Relaxed surfaces of LiPd2Al (I4/mmm)

Miller indices refer to the conventional cell with roughly a = 4.1 Å, c = 6.2 Å. A slab's termination, or an adsorbate's site, needn't be the most stable one. Unless it was free, the lattice is the bulk crystal's, which may come from another functional.

A (112) slab (4 Al, 4 Li and 8 Pd atoms), relaxed in RPBE:
16
Lattice="4.3714 0 0 0 5.936 0 0 0 20.8171" pbc="T T F"
Li 0.255 0 6.728
Al 0.255 2.968 7.207
Pd 2.442 1.528 7.275
Pd 2.442 4.408 7.275
Al 2.441 0 9.35
Pd 0.256 1.455 9.314
Pd 0.256 4.481 9.314
Li 2.441 2.968 9.35
Li 0.256 0 11.467
Pd 2.441 1.513 11.503
Al 0.256 2.968 11.467
Pd 2.441 4.423 11.503
Pd 0.256 1.44 13.542
Pd 0.256 4.496 13.542
Al 2.442 0 13.61
Li 2.443 2.968 14.089

A (112) slab with O added as an adsorbate (8 Al, 8 Li, 1 O and 16 Pd atoms), relaxed in RPBE with the first 16 atoms held:
33
Lattice="4.3714 5.936 0 -4.3714 5.936 0 0 0 20.8171" pbc="T T F"
Li -4.117 5.936 5.478
Li 0.255 5.936 5.478
Al 0.255 2.968 5.957
Pd -1.93 4.408 6.025
Pd 2.442 4.408 6.025
Pd -1.93 7.464 6.025
Pd 2.442 7.464 6.025
Al 0.255 8.904 5.957
Pd 0.256 1.455 8.064
Li -1.93 2.968 8.1
Pd 0.256 4.481 8.064
Al -1.93 5.936 8.1
Al 2.441 5.936 8.1
Pd 0.256 7.391 8.064
Li -1.93 8.904 8.1
Pd 0.256 10.417 8.064
Al 0.21 2.964 10.209
Pd 2.395 4.402 10.243
Li -4.146 5.936 10.222
Li 0.212 5.95 10.216
Pd 2.426 7.452 10.239
Al 0.226 8.903 10.196
Pd -1.973 4.464 10.322
Pd -1.969 7.436 10.254
Pd 0.072 1.456 12.291
Pd 0.216 4.513 12.278
Al 2.367 5.926 12.305
Pd 0.289 7.421 12.274
Pd 0.145 10.383 12.264
Al -1.916 5.961 12.492
Li -1.98 2.989 12.79
Li -2.044 8.82 13.236
O -2.581 7.118 13.619

A (112) slab (8 Al, 8 Li and 16 Pd atoms), relaxed in RPBE with the first 16 atoms held:
32
Lattice="4.3714 5.936 0 -4.3714 5.936 0 0 0 20.8171" pbc="T T F"
Li -4.117 5.936 5.478
Li 0.255 5.936 5.478
Al 0.255 2.968 5.957
Pd -1.93 4.408 6.025
Pd 2.442 4.408 6.025
Pd -1.93 7.464 6.025
Pd 2.442 7.464 6.025
Al 0.255 8.904 5.957
Pd 0.256 1.455 8.064
Li -1.93 2.968 8.1
Pd 0.256 4.481 8.064
Al -1.93 5.936 8.1
Al 2.441 5.936 8.1
Pd 0.256 7.391 8.064
Li -1.93 8.904 8.1
Pd 0.256 10.417 8.064
Al 0.259 2.967 10.222
Li -4.112 5.935 10.219
Li 0.259 5.936 10.219
Al 0.259 8.903 10.222
Pd -1.927 4.424 10.254
Pd 2.445 4.424 10.253
Pd -1.927 7.447 10.253
Pd 2.445 7.448 10.255
Pd 0.259 1.438 12.296
Pd 0.259 4.495 12.295
Pd 0.26 7.373 12.295
Pd 0.261 10.432 12.295
Al -1.926 5.936 12.365
Al 2.446 5.934 12.365
Li -1.926 2.967 12.846
Li -1.927 8.902 12.842

A (112) slab with CO added as an adsorbate (8 Al, 1 C, 8 Li, 1 O and 16 Pd atoms), relaxed in RPBE with the first 16 atoms held:
34
Lattice="4.3714 5.936 0 -4.3714 5.936 0 0 0 20.8171" pbc="T T F"
Li -4.117 5.936 5.478
Li 0.255 5.936 5.478
Al 0.255 2.968 5.957
Pd -1.93 4.408 6.025
Pd 2.442 4.408 6.025
Pd -1.93 7.464 6.025
Pd 2.442 7.464 6.025
Al 0.255 8.904 5.957
Pd 0.256 1.455 8.064
Li -1.93 2.968 8.1
Pd 0.256 4.481 8.064
Al -1.93 5.936 8.1
Al 2.441 5.936 8.1
Pd 0.256 7.391 8.064
Li -1.93 8.904 8.1
Pd 0.256 10.417 8.064
Al 0.255 2.968 10.197
Li -4.116 5.948 10.223
Li 0.256 5.924 10.224
Al 0.255 8.904 10.233
Pd -1.913 4.422 10.258
Pd 2.424 4.422 10.257
Pd -1.948 7.45 10.257
Pd 2.459 7.45 10.258
Pd 0.255 7.312 12.281
Pd 0.255 10.497 12.281
Pd 0.254 1.538 12.431
Pd 0.255 4.399 12.432
Al -1.931 5.937 12.362
Al 2.441 5.936 12.362
Li -2.039 2.969 12.823
Li -1.823 8.903 12.822
C 0.255 2.968 13.964
O 0.257 2.968 15.143
